Relaxed structures from a DFT study of In on B's site in free-standing monolayer h-BN

They can include metastable forms and reference structures, such as a clean host or a free molecule. Learned potentials proposed many of the starting structures, and made any amorphous part.

A slab (B80InN81, charge +2), relaxed in r2SCAN+rVV10:
162
Lattice="22.4948 0 0 -11.2474 19.4811 0 0 0 16" pbc="T T F"
N -2.501 10.096 6.833
N -0.001 10.095 6.82
N 2.5 10.096 6.835
B -3.751 10.819 6.842
B -1.251 10.818 6.808
B 1.25 10.817 6.808
B 3.75 10.818 6.846
N -3.752 12.263 6.833
N -1.251 12.262 6.786
N 1.25 12.262 6.785
N 3.751 12.262 6.834
B -2.502 12.984 6.807
B -0.001 12.984 6.78
B 2.501 12.984 6.807
N -2.503 14.429 6.819
N -0.001 14.428 6.785
N 2.501 14.428 6.818
B -1.252 15.15 6.807
B 1.25 15.15 6.806
N -1.252 16.593 6.833
N 1.25 16.593 6.831
B -0.001 17.315 6.84
B 9.996 -0.002 6.906
B 12.497 -0.002 6.903
N 9.995 1.441 6.933
N 12.498 1.441 6.93
B 11.247 2.161 6.93
N 11.247 3.604 6.94
B 12.497 4.325 6.95
N 12.497 5.768 6.944
B 11.247 6.49 6.942
N -3.751 7.932 6.925
N -1.251 7.93 6.921
N 1.25 7.93 6.923
N 3.75 7.932 6.933
N 6.248 7.931 6.946
N 11.247 7.934 6.949
N 13.746 7.933 6.94
N 16.245 7.931 6.931
B -2.501 8.653 6.888
B -0.001 8.652 6.883
B 2.5 8.653 6.892
B 4.999 8.654 6.916
B 7.498 8.654 6.944
B 14.995 8.655 6.93
B 17.494 8.654 6.906
N -5.001 10.097 6.873
N 5 10.097 6.882
N 7.499 10.099 6.945
N 14.994 10.099 6.932
B 6.249 10.819 6.915
B 16.244 10.819 6.905
N -6.251 12.262 6.923
N 6.249 12.262 6.931
B -5.002 12.984 6.886
B 5 12.984 6.89
N -5.003 14.428 6.918
N 5.001 14.428 6.92
B 3.751 15.15 6.88
B -3.753 15.15 6.881
N -3.753 16.594 6.919
N 3.751 16.594 6.917
B -2.502 17.315 6.887
B 2.5 17.315 6.884
N -2.501 18.758 6.925
N -0.001 18.758 6.872
N 2.499 18.758 6.922
N 7.492 1.441 7.049
N 15.001 1.441 7.042
B 8.744 2.161 6.987
B 13.749 2.161 6.98
N 8.745 3.604 6.99
N 13.748 3.604 6.981
B 7.495 4.324 7.033
B 9.996 4.325 6.955
B 14.998 4.324 7.021
N 7.497 5.767 6.996
N 9.997 5.768 6.95
N 14.997 5.767 6.982
N 17.497 5.764 7.044
B -1.253 6.49 7.036
B 1.251 6.49 7.038
B 3.75 6.491 7.024
B 6.246 6.487 6.996
B 8.747 6.49 6.962
B 13.747 6.49 6.95
B 16.247 6.487 6.982
B 18.743 6.491 7.014
N 8.747 7.933 6.952
B 9.997 8.656 6.96
B 12.496 8.656 6.954
N 9.998 10.099 6.994
N 12.495 10.1 6.987
B 8.749 10.822 6.994
B 11.247 10.822 7.03
B 13.744 10.822 6.984
N 13.742 12.266 7.044
B 7.497 12.981 7.02
B 14.995 12.982 7.012
B -6.251 15.147 7.032
B 6.249 15.147 7.034
B -4.999 17.315 7.033
B 4.997 17.315 7.031
B -3.748 19.479 7.016
B 3.747 19.479 7.011
B 16.251 2.161 7.15
N 6.247 3.603 7.126
N 16.247 3.603 7.114
N -2.504 5.773 7.085
N -0.001 5.771 7.118
N 2.503 5.773 7.092
N 4.997 5.764 7.057
N 8.751 12.266 7.053
N 11.247 12.264 7.121
N -7.498 14.422 7.082
N 7.496 14.421 7.087
N -6.248 16.591 7.113
N 6.246 16.59 7.113
N -4.995 18.758 7.085
N 4.993 18.758 7.081
B 6.243 2.161 7.158
B 4.996 4.321 7.162
B 17.497 4.321 7.151
B 10 12.988 7.158
B 12.494 12.988 7.154
N 4.996 1.441 7.314
N 17.497 1.441 7.308
N 3.749 3.602 7.318
N 18.744 3.601 7.31
B -0.001 4.344 7.341
B 2.508 4.341 7.273
B 19.985 4.341 7.267
N 9.999 14.428 7.313
N 12.494 14.428 7.31
B 8.738 15.132 7.269
B 13.754 15.132 7.265
B -7.483 17.304 7.337
B 7.481 17.304 7.338
B -6.231 19.478 7.267
B 6.23 19.478 7.265
N -1.268 3.641 7.442
N 1.265 3.641 7.444
N -8.726 16.558 7.439
N 8.724 16.559 7.441
N -7.46 18.752 7.44
N 7.458 18.752 7.44
B 3.744 2.158 7.483
B 18.749 2.158 7.478
B 11.246 15.154 7.48
N 2.51 1.446 7.827
N 19.982 1.446 7.825
N 11.246 16.577 7.825
B -1.274 2.261 7.882
B 1.271 2.261 7.883
B -9.923 17.243 7.881
B 9.921 17.243 7.882
B -8.651 19.447 7.882
B 8.648 19.447 7.882
N -0.002 1.78 8.334
N -9.703 18.585 8.334
N 9.7 18.585 8.337
In 11.246 19.477 9.22

A slab (B80InN81, charge +2, net moment 2 μB), relaxed in r2SCAN+rVV10:
162
Lattice="22.4948 0 0 -11.2474 19.4811 0 0 0 16" pbc="T T F"
N 9.996 1.44 6.8
N 12.497 1.44 6.79
B 8.748 2.162 6.838
B 11.247 2.161 6.789
B 13.746 2.162 6.818
N 8.747 3.604 6.833
N 11.247 3.604 6.79
N 13.747 3.604 6.812
B 9.997 4.325 6.805
B 12.496 4.326 6.794
B 14.995 4.326 6.842
N 9.997 5.768 6.805
N 12.497 5.768 6.794
N 14.996 5.768 6.824
B 8.748 6.49 6.825
B 11.247 6.49 6.799
B 13.746 6.49 6.804
B 16.245 6.49 6.841
N -3.75 7.933 6.848
N 8.748 7.932 6.827
N 11.247 7.933 6.811
N 13.746 7.933 6.807
N 16.245 7.932 6.82
B -2.501 8.654 6.842
B 7.498 8.654 6.838
B 9.997 8.654 6.827
B 12.496 8.654 6.818
B 14.996 8.654 6.814
B 17.494 8.655 6.823
N -5 10.097 6.81
N -2.5 10.097 6.807
N 0 10.096 6.813
N 2.499 10.097 6.822
N 4.999 10.097 6.833
N 7.498 10.097 6.846
N 12.496 10.097 6.847
N 14.995 10.097 6.827
B -3.75 10.819 6.803
B -1.251 10.819 6.796
B 1.25 10.819 6.803
B 3.749 10.819 6.82
B 6.248 10.818 6.843
B 16.245 10.818 6.825
N -6.25 12.261 6.847
N -3.751 12.262 6.8
N -1.251 12.262 6.777
N 1.25 12.262 6.781
N 3.749 12.262 6.81
B -5 12.983 6.833
B -2.501 12.984 6.786
B -0.001 12.984 6.771
B 2.5 12.984 6.79
B 4.999 12.983 6.838
N -2.502 14.428 6.789
N -0.001 14.427 6.764
N 2.5 14.427 6.787
B -3.75 15.148 6.831
B -1.251 15.149 6.774
B 1.25 15.149 6.771
B 3.749 15.148 6.823
N -1.251 16.592 6.778
N 1.25 16.592 6.772
N 3.751 16.593 6.835
B -2.5 17.314 6.815
B -0.001 17.313 6.772
B 2.499 17.314 6.802
N -2.5 18.757 6.825
N -0.001 18.756 6.776
N 2.499 18.757 6.808
B -1.25 19.478 6.796
B 1.249 19.478 6.787
N 7.496 1.44 6.892
N 14.997 1.44 6.864
B 16.243 2.164 6.93
N 6.249 3.604 6.937
N 16.245 3.604 6.902
B 7.499 4.326 6.871
B 17.491 4.327 6.944
N 4.999 5.767 6.927
N 7.498 5.768 6.854
N 17.495 5.767 6.891
B 3.752 6.493 6.93
B 6.249 6.49 6.875
B 18.742 6.492 6.899
N -1.25 7.931 6.878
N 1.25 7.931 6.889
N 3.75 7.933 6.876
N 6.248 7.932 6.851
B 0 8.654 6.859
B 2.5 8.655 6.861
B 4.999 8.655 6.851
N 9.998 10.097 6.854
B 8.748 10.817 6.867
B 11.247 10.817 6.875
B 13.746 10.818 6.856
N 6.249 12.261 6.857
N 8.749 12.262 6.911
N 11.247 12.261 6.935
N 13.745 12.262 6.905
B 7.497 12.979 6.905
B 14.996 12.979 6.902
N -5.001 14.427 6.86
N 5 14.427 6.854
B -6.248 15.144 6.935
B 6.247 15.144 6.924
N -3.752 16.593 6.851
B -4.996 17.314 6.93
B 4.995 17.314 6.907
N 4.996 18.757 6.927
B -3.746 19.479 6.888
B 3.745 19.479 6.863
B 17.48 0.001 7.041
N 17.495 1.441 7.039
B 6.251 2.164 6.963
B 5.003 4.327 6.98
N -2.503 5.771 6.967
N -0.001 5.769 7.014
N 2.502 5.771 6.991
B -1.253 6.493 6.951
B 1.252 6.493 6.963
B 9.998 12.979 6.966
B 12.496 12.979 6.965
N -7.498 14.423 6.963
N 7.497 14.423 6.956
N -6.25 16.591 6.992
N 6.249 16.592 6.971
N -4.996 18.757 6.956
B 5.014 0.001 7.072
N 4.999 1.441 7.074
B 18.738 2.165 7.14
N 3.751 3.604 7.088
N 18.743 3.604 7.055
B 2.511 4.337 7.095
B 19.983 4.337 7.07
N 9.999 14.424 7.065
N 12.495 14.424 7.069
B 8.744 15.132 7.062
B 13.75 15.132 7.072
B -7.486 17.305 7.137
B 7.486 17.306 7.114
B 3.756 2.165 7.171
N -1.259 3.619 7.198
N 1.257 3.619 7.211
B -0.001 4.34 7.152
B 11.247 15.14 7.155
N -8.739 16.576 7.193
N 8.738 16.577 7.177
N -7.481 18.755 7.196
N 7.48 18.756 7.168
N 19.989 1.442 7.347
N 2.504 1.442 7.372
B 1.272 2.198 7.435
B 21.22 2.198 7.422
N 11.246 16.586 7.354
B 9.975 17.274 7.411
B 12.518 17.273 7.422
B -8.704 19.477 7.43
B 8.702 19.478 7.406
N -0.003 1.614 7.798
N -9.846 18.666 7.797
N 9.842 18.668 7.78
In 11.237 19.47 9.236

A slab (B80InN81, charge +2), relaxed in r2SCAN+rVV10:
162
Lattice="22.4948 0 0 -11.2474 19.4811 0 0 0 16" pbc="T T F"
B 0 12.987 6.849
B 9.998 0.001 6.915
B 12.497 0.001 6.921
N 9.996 1.444 6.938
N 12.499 1.444 6.944
B 11.247 2.165 6.943
N -3.751 7.936 6.933
N -1.251 7.934 6.925
N 1.25 7.935 6.924
N 3.75 7.936 6.931
N 6.249 7.935 6.943
N 16.246 7.935 6.945
B -5 8.657 6.922
B -2.501 8.657 6.907
B 0 8.656 6.901
B 2.5 8.657 6.906
B 5 8.658 6.922
B 7.499 8.658 6.945
B 14.996 8.658 6.944
N -5 10.1 6.898
N -2.5 10.1 6.875
N 0 10.099 6.868
N 2.5 10.1 6.877
N 5 10.1 6.903
N 7.5 10.102 6.945
N 14.995 10.102 6.94
B -6.25 10.822 6.917
B -3.75 10.822 6.878
B -1.25 10.822 6.861
B 1.25 10.822 6.863
B 3.75 10.822 6.883
B 6.25 10.822 6.924
N -6.25 12.265 6.923
N -3.75 12.266 6.869
N -1.25 12.265 6.851
N 1.25 12.265 6.855
N 3.75 12.266 6.878
N 6.249 12.265 6.934
B -5.001 12.987 6.896
B -2.501 12.987 6.857
B 2.5 12.987 6.864
B 5 12.987 6.908
N -5.001 14.431 6.911
N -2.501 14.431 6.861
N 0 14.431 6.851
N 2.501 14.431 6.869
N 5.001 14.431 6.927
B -3.751 15.153 6.889
B -1.25 15.153 6.856
B 1.25 15.153 6.861
B 3.75 15.153 6.903
N -3.751 16.597 6.91
N -1.25 16.596 6.868
N 1.25 16.596 6.874
N 3.75 16.596 6.926
B -2.5 17.318 6.895
B 0 17.317 6.876
B 2.5 17.318 6.907
N -2.499 18.761 6.921
N 0 18.761 6.897
N 2.499 18.761 6.933
B 7.5 0.001 6.984
B 14.994 0.001 7.001
N 7.494 1.444 7.014
N 15.001 1.444 7.03
B 8.745 2.165 6.974
B 13.75 2.165 6.984
N 8.747 3.607 6.981
N 11.247 3.608 6.955
N 13.748 3.607 6.99
B 7.497 4.328 7.011
B 9.997 4.329 6.963
B 12.498 4.329 6.966
B 14.998 4.328 7.021
N 2.503 5.776 7.044
N 4.998 5.767 7.021
N 7.498 5.771 6.984
N 9.997 5.772 6.962
N 12.497 5.772 6.964
N 14.997 5.771 6.99
N 17.497 5.767 7.03
B -3.752 6.495 7.001
B -1.252 6.494 7.009
B 1.252 6.494 7.006
B 3.751 6.495 6.994
B 6.248 6.491 6.979
B 8.748 6.493 6.964
B 11.247 6.493 6.96
B 13.747 6.493 6.967
B 16.247 6.491 6.985
N 8.748 7.936 6.957
N 11.247 7.937 6.963
N 13.747 7.936 6.957
B 9.998 8.659 6.965
B 12.497 8.658 6.965
N 9.998 10.102 6.986
N 12.496 10.102 6.984
B 8.75 10.825 6.981
B 11.247 10.824 7.014
B 13.745 10.825 6.977
N 8.751 12.269 7.024
N 13.743 12.269 7.017
B -7.499 12.985 6.986
B 7.498 12.984 6.998
N -7.497 14.425 7.033
N 7.497 14.425 7.049
B -6.25 15.15 6.992
B 6.249 15.15 7.01
B -4.998 17.318 6.991
B 4.997 17.318 7.012
N -4.994 18.761 7.031
B 6.243 2.165 7.105
B 16.251 2.165 7.123
N 6.247 3.607 7.079
N 16.248 3.607 7.094
B 4.997 4.324 7.109
B 17.498 4.324 7.123
N -2.504 5.776 7.051
N 0 5.773 7.072
N 11.247 12.267 7.083
B 10 12.991 7.113
B 12.494 12.991 7.108
N -6.248 16.594 7.053
N 6.247 16.594 7.076
N 4.994 18.761 7.053
B 5.015 0.001 7.195
B 17.479 0.001 7.218
N 4.995 1.444 7.241
N 3.749 3.604 7.247
B -2.509 4.343 7.216
B 2.509 4.343 7.205
N 12.494 14.433 7.244
B -8.741 15.137 7.196
B 8.74 15.137 7.21
N 17.499 1.444 7.263
N 18.746 3.604 7.262
B 0 4.345 7.276
N 10.001 14.432 7.251
B -7.485 17.309 7.258
B 7.484 17.308 7.281
B 3.743 2.161 7.405
B 18.752 2.161 7.424
N -1.266 3.641 7.375
N 1.266 3.64 7.367
B 11.247 15.159 7.409
N -8.728 16.565 7.355
N 8.727 16.564 7.372
N -7.462 18.757 7.354
N 7.461 18.756 7.378
N 2.51 1.448 7.744
N 11.248 16.583 7.747
N 19.986 1.448 7.76
B -1.271 2.262 7.813
B 1.273 2.261 7.805
B -9.924 17.249 7.796
B 9.925 17.248 7.808
B -8.653 19.451 7.795
B 8.654 19.451 7.815
N -9.705 18.591 8.247
N 0.002 1.781 8.263
N 9.707 18.589 8.264
In 0.005 -0.002 9.151

A slab (B80InN81, charge +1, net moment 1 μB), relaxed in r2SCAN+rVV10:
162
Lattice="22.4948 0 0 -11.2474 19.4811 0 0 0 16" pbc="T T F"
N 0 10.098 6.841
B -1.251 10.821 6.833
B 1.25 10.821 6.833
N -1.251 12.265 6.814
N 1.25 12.265 6.815
B -2.502 12.987 6.833
B 0 12.987 6.81
B 2.501 12.987 6.834
N -2.502 14.431 6.841
N 0 14.431 6.815
N 2.501 14.431 6.843
B -1.251 15.153 6.833
B 1.25 15.153 6.834
B 9.997 0.001 6.932
B 12.497 0.001 6.934
N -3.751 7.935 6.944
N -1.251 7.933 6.928
N 1.25 7.933 6.927
N 3.75 7.935 6.941
B -2.501 8.656 6.905
B 0 8.655 6.894
B 2.5 8.656 6.903
B 5 8.657 6.932
B 17.494 8.657 6.935
N -5.001 10.1 6.903
N -2.501 10.099 6.857
N 2.5 10.099 6.856
N 5 10.1 6.901
B -3.751 10.822 6.868
B 3.75 10.822 6.867
B 6.25 10.822 6.933
B 16.244 10.822 6.934
N -6.251 12.265 6.944
N -3.752 12.266 6.857
N 3.751 12.266 6.857
N 6.25 12.265 6.944
B -5.002 12.987 6.904
B 5.001 12.987 6.906
N -5.002 14.431 6.927
N 5.002 14.431 6.93
B -3.752 15.153 6.894
B 3.751 15.153 6.897
N -3.752 16.597 6.926
N -1.251 16.596 6.856
N 1.251 16.596 6.858
N 3.751 16.597 6.931
B -2.501 17.318 6.903
B 0 17.318 6.867
B 2.5 17.318 6.906
N -2.5 18.761 6.941
N 0 18.761 6.901
N 2.5 18.761 6.945
B 7.5 0.001 7.022
B 14.994 0.001 7.028
N 9.996 1.444 6.964
N 12.499 1.444 6.966
B 8.745 2.164 7.011
B 11.247 2.165 6.969
B 13.75 2.164 7.015
N 8.746 3.607 7.02
N 11.247 3.607 6.986
N 13.748 3.607 7.024
B 9.997 4.329 6.997
B 12.498 4.329 6.999
N 7.497 5.77 7.02
N 9.997 5.772 6.995
N 12.497 5.772 6.997
N 14.997 5.77 7.025
B -1.252 6.493 7.033
B 1.251 6.493 7.031
B 3.751 6.494 7.022
B 6.247 6.49 7.011
B 8.747 6.493 6.997
B 11.247 6.493 6.993
B 13.747 6.493 7
B 16.247 6.49 7.016
B 18.743 6.494 7.027
N 6.248 7.934 6.964
N 8.748 7.936 6.986
N 11.247 7.937 6.997
N 13.746 7.936 6.988
N 16.246 7.934 6.968
B 7.498 8.658 6.969
B 9.998 8.659 6.999
B 12.497 8.659 7
B 14.996 8.658 6.971
N 7.5 10.102 6.966
N 9.998 10.102 7.024
N 12.496 10.102 7.024
N 14.994 10.102 6.967
B 8.75 10.825 7.015
B 13.745 10.825 7.015
B 7.498 12.985 7.027
B 14.996 12.985 7.026
B -6.25 15.15 7.032
B 6.25 15.15 7.036
B -4.999 17.318 7.031
B 4.998 17.318 7.036
N 7.493 1.444 7.059
N 15.001 1.444 7.065
N 6.247 3.606 7.133
N 16.247 3.606 7.14
B 7.496 4.328 7.054
B 14.998 4.328 7.059
N -2.504 5.775 7.084
N 0 5.773 7.105
N 2.503 5.775 7.08
N 4.997 5.767 7.059
N 17.497 5.767 7.065
B 11.247 10.824 7.059
N 8.751 12.269 7.064
N 11.247 12.267 7.139
N 13.743 12.269 7.064
N -7.498 14.425 7.083
N 7.497 14.425 7.086
N -6.248 16.594 7.105
N 6.247 16.594 7.11
N -4.994 18.761 7.08
N 4.994 18.761 7.086
B 6.243 2.164 7.162
B 16.251 2.164 7.169
B 4.996 4.324 7.162
B 17.498 4.324 7.168
B 10 12.992 7.168
B 12.494 12.991 7.167
B 5.016 0.001 7.259
B 17.478 0.001 7.265
N 4.996 1.444 7.309
N 17.499 1.444 7.316
N 3.749 3.604 7.309
N 18.745 3.604 7.314
B -2.509 4.343 7.263
B 0 4.346 7.326
B 2.509 4.343 7.259
N 10 14.432 7.315
N 12.494 14.432 7.314
B -8.741 15.136 7.262
B 8.74 15.136 7.265
B -7.484 17.308 7.326
B 7.483 17.307 7.331
N -1.266 3.642 7.429
N 1.266 3.642 7.427
N -8.726 16.563 7.429
N 8.725 16.563 7.432
N -7.46 18.756 7.427
N 7.459 18.756 7.433
B 3.743 2.161 7.476
B 18.751 2.161 7.482
B 11.247 15.158 7.481
N 2.511 1.449 7.823
N 19.984 1.449 7.828
N 11.247 16.582 7.827
B -1.272 2.267 7.881
B 1.273 2.267 7.879
B -9.92 17.245 7.881
B 9.92 17.245 7.884
B -8.648 19.449 7.879
B 8.647 19.449 7.884
N 0.001 1.795 8.341
N -9.692 18.584 8.341
N 9.692 18.583 8.345
In 0.001 0 9.19

A slab (B80InN81, charge +1, net moment 3 μB), relaxed in r2SCAN+rVV10:
162
Lattice="22.4948 0 0 -11.2474 19.4811 0 0 0 16" pbc="T T F"
B 9.999 0.002 6.839
B 12.496 0.002 6.832
N 9.997 1.444 6.842
N 12.498 1.444 6.832
B 11.248 2.166 6.828
N 11.248 3.608 6.82
N 13.747 3.608 6.838
B 9.999 4.33 6.829
B 12.497 4.33 6.816
N 9.998 5.772 6.816
N 12.497 5.772 6.803
N 14.997 5.772 6.828
B 8.75 6.494 6.829
B 11.248 6.494 6.803
B 13.746 6.494 6.805
B 16.244 6.494 6.837
N -3.75 7.936 6.834
N 6.25 7.936 6.843
N 8.749 7.936 6.82
N 11.248 7.937 6.803
N 13.747 7.936 6.797
N 16.246 7.936 6.807
B -5.001 8.658 6.807
B -2.501 8.659 6.827
B 0 8.658 6.845
B 2.502 8.659 6.849
B 5.001 8.658 6.841
B 7.5 8.657 6.829
B 9.998 8.657 6.817
B 12.497 8.657 6.805
B 14.996 8.657 6.799
N -5 10.101 6.793
N -2.5 10.1 6.795
N 0 10.099 6.805
N 2.5 10.1 6.814
N 5 10.101 6.823
N 7.5 10.101 6.833
N 9.998 10.101 6.838
N 12.497 10.101 6.828
N 14.995 10.101 6.807
B -6.249 10.821 6.807
B -3.75 10.822 6.791
B -1.25 10.822 6.791
B 1.251 10.822 6.8
B 3.75 10.822 6.814
B 6.25 10.821 6.833
B 13.746 10.821 6.836
N -6.25 12.265 6.833
N -3.75 12.266 6.795
N -1.25 12.265 6.78
N 1.25 12.265 6.787
N 3.75 12.266 6.811
B -4.999 12.986 6.826
B -2.5 12.987 6.79
B 0 12.987 6.782
B 2.5 12.987 6.8
B 4.999 12.985 6.841
N -2.501 14.431 6.803
N 0 14.431 6.786
N 2.501 14.431 6.808
B -3.749 15.152 6.843
B -1.25 15.153 6.798
B 1.25 15.153 6.799
B 3.749 15.152 6.845
N -1.25 16.596 6.813
N 1.25 16.596 6.81
B -2.498 17.318 6.847
B 0 17.318 6.813
B 2.498 17.318 6.84
N 0 18.761 6.821
B 7.504 0.002 6.918
B 14.991 0.002 6.9
N 7.498 1.445 6.923
N 14.998 1.444 6.899
B 8.75 2.167 6.872
B 13.745 2.166 6.853
N 8.748 3.608 6.861
N 16.246 3.608 6.92
B 7.501 4.331 6.889
B 14.994 4.33 6.858
N 5 5.771 6.924
N 7.499 5.772 6.861
N 17.496 5.77 6.888
B -1.253 6.497 6.934
B 1.254 6.497 6.945
B 3.754 6.497 6.919
B 6.251 6.494 6.873
B 18.741 6.497 6.889
N -1.25 7.934 6.861
N 1.251 7.934 6.873
N 3.751 7.936 6.864
B 8.749 10.82 6.853
B 11.248 10.82 6.858
N 6.25 12.265 6.851
N 8.75 12.266 6.899
N 11.248 12.265 6.919
N 13.745 12.266 6.887
B 7.498 12.981 6.9
B 14.997 12.982 6.888
N -5.001 14.431 6.86
N 5.001 14.431 6.866
B -6.247 15.147 6.933
B 6.247 15.147 6.934
N -3.751 16.597 6.872
N 3.751 16.596 6.866
B -4.993 17.318 6.945
B 4.994 17.318 6.935
N -2.499 18.761 6.863
N 2.499 18.761 6.851
B 6.253 2.168 6.983
B 16.242 2.168 6.956
N 6.25 3.608 6.953
B 5.005 4.331 6.984
B 17.491 4.331 6.951
N -2.502 5.774 6.953
N 0 5.771 6.995
N 2.503 5.775 6.975
B 9.999 12.982 6.956
B 12.496 12.982 6.951
N -7.498 14.427 6.953
N 7.498 14.426 6.957
N -6.249 16.595 6.995
N 6.249 16.595 6.989
N -4.995 18.761 6.975
N 4.995 18.761 6.958
B 5.016 0.004 7.082
B 17.479 0.004 7.065
N 5 1.445 7.087
N 17.495 1.445 7.065
N 3.752 3.607 7.087
N 18.744 3.607 7.062
B 0 4.344 7.135
B 2.512 4.342 7.082
B 19.983 4.341 7.064
N 9.999 14.429 7.064
N 12.496 14.429 7.062
B 8.743 15.135 7.064
B 13.751 15.135 7.064
B -7.485 17.309 7.136
B 7.485 17.309 7.128
B 3.756 2.168 7.177
B 18.739 2.168 7.158
N -1.259 3.623 7.188
N 1.259 3.624 7.195
B 11.247 15.144 7.158
N -8.739 16.579 7.189
N 8.738 16.579 7.185
N -7.48 18.759 7.196
N 7.48 18.759 7.185
N 2.504 1.445 7.379
N 19.99 1.445 7.371
B -1.271 2.205 7.431
B 1.27 2.205 7.435
N 11.247 16.589 7.37
B -9.974 17.277 7.431
B 9.972 17.277 7.43
B -8.702 19.479 7.436
B 8.702 19.479 7.43
N -0.001 1.624 7.804
N -9.84 18.667 7.806
N 9.839 18.667 7.805
In -0.001 0 9.22

A slab (B80InN81), relaxed in r2SCAN+rVV10:
162
Lattice="22.4948 0 0 -11.2474 19.4811 0 0 0 16" pbc="T T F"
N -1.25 12.265 6.837
N 1.251 12.265 6.836
B 0 12.987 6.833
N 0 14.431 6.837
B 9.997 0.001 6.946
B 12.498 0.001 6.947
N -1.25 7.934 6.935
N 1.25 7.934 6.934
N 3.751 7.935 6.95
B -5 8.657 6.946
B -2.5 8.656 6.916
B 0 8.655 6.905
B 2.5 8.656 6.914
B 5 8.657 6.943
N -5 10.1 6.916
N -2.5 10.099 6.873
N 0 10.099 6.858
N 2.501 10.099 6.872
N 5 10.1 6.914
B -6.25 10.822 6.947
B -3.75 10.822 6.884
B -1.25 10.821 6.852
B 1.25 10.821 6.851
B 3.751 10.822 6.883
B 6.25 10.822 6.945
N -3.751 12.266 6.874
N 3.751 12.266 6.873
B -5.001 12.988 6.918
B -2.501 12.988 6.853
B 2.501 12.988 6.853
B 5.001 12.988 6.917
N -5.002 14.431 6.938
N -2.501 14.431 6.861
N 2.502 14.431 6.861
N 5.002 14.431 6.938
B -3.752 15.153 6.908
B -1.251 15.153 6.854
B 1.251 15.153 6.854
B 3.752 15.153 6.908
N -3.751 16.597 6.938
N -1.251 16.596 6.875
N 1.251 16.596 6.875
N 3.752 16.597 6.939
B -2.501 17.318 6.918
B 0 17.318 6.886
B 2.501 17.318 6.918
N 0 18.761 6.917
B 7.5 0.001 7.031
B 14.995 0.001 7.033
N 9.996 1.444 6.978
N 12.499 1.444 6.979
B 8.744 2.164 7.024
B 11.248 2.165 6.983
B 13.751 2.164 7.026
N 8.747 3.607 7.034
N 11.248 3.608 7
N 13.749 3.607 7.036
B 9.997 4.329 7.012
B 12.498 4.329 7.013
N 7.498 5.771 7.033
N 9.997 5.772 7.01
N 12.498 5.772 7.011
N 14.998 5.771 7.035
B -3.751 6.494 7.031
B -1.251 6.492 7.034
B 1.251 6.492 7.033
B 3.751 6.494 7.028
B 6.247 6.49 7.022
B 8.747 6.493 7.011
B 11.248 6.494 7.008
B 13.748 6.493 7.013
B 16.248 6.49 7.025
N -3.751 7.935 6.952
N 6.249 7.934 6.975
N 8.748 7.937 6.999
N 11.248 7.937 7.011
N 13.747 7.936 7
N 16.246 7.934 6.978
B 7.499 8.658 6.981
B 9.998 8.659 7.012
B 12.497 8.659 7.013
B 14.996 8.658 6.983
N 7.5 10.102 6.977
N 9.999 10.103 7.035
N 12.497 10.103 7.036
N 14.995 10.102 6.979
B 8.75 10.826 7.024
B 13.745 10.826 7.026
N -6.25 12.265 6.954
N 6.251 12.265 6.953
B -7.499 12.985 7.033
B 7.499 12.985 7.032
B -6.25 15.151 7.038
B 6.25 15.151 7.038
B -4.999 17.318 7.037
B 4.999 17.318 7.038
N -2.5 18.761 6.953
N 2.5 18.761 6.955
N 7.493 1.444 7.069
N 15.002 1.444 7.072
N 6.247 3.607 7.145
N 16.248 3.607 7.148
B 7.496 4.328 7.067
B 14.999 4.328 7.07
N -2.503 5.775 7.083
N 0 5.773 7.102
N 2.504 5.775 7.081
N 4.998 5.767 7.067
N 17.498 5.767 7.07
B 11.248 10.825 7.07
N 8.752 12.27 7.071
N 11.248 12.267 7.148
N 13.743 12.27 7.072
N -7.498 14.425 7.086
N 7.498 14.425 7.086
N -6.247 16.594 7.106
N 6.248 16.594 7.107
N -4.994 18.761 7.084
N 4.994 18.761 7.086
B 6.242 2.164 7.172
B 16.253 2.164 7.175
B 4.995 4.323 7.171
B 17.5 4.323 7.174
B 10.001 12.993 7.176
B 12.494 12.993 7.176
B 5.015 0.001 7.262
B 17.48 0.001 7.265
N 4.996 1.445 7.316
N 17.5 1.445 7.319
N 3.749 3.604 7.315
N 18.746 3.604 7.318
B -2.508 4.342 7.262
B 0 4.345 7.322
B 2.508 4.342 7.26
N 10.001 14.432 7.32
N 12.494 14.432 7.32
B -8.741 15.137 7.265
B 8.741 15.137 7.265
B -7.484 17.308 7.326
B 7.485 17.308 7.327
N -1.266 3.642 7.425
N 1.266 3.642 7.425
N -8.726 16.563 7.429
N 8.726 16.563 7.43
N -7.46 18.756 7.427
N 7.46 18.756 7.429
B 3.742 2.16 7.484
B 18.753 2.16 7.487
B 11.248 15.16 7.489
N 2.51 1.449 7.836
N 19.985 1.449 7.838
N 11.248 16.583 7.84
B -1.271 2.271 7.893
B 1.272 2.271 7.892
B -9.916 17.244 7.895
B 9.916 17.244 7.896
B -8.645 19.447 7.893
B 8.645 19.446 7.895
N 0 1.809 8.363
N -9.68 18.577 8.365
N 9.68 18.576 8.367
In 0 0.001 9.167
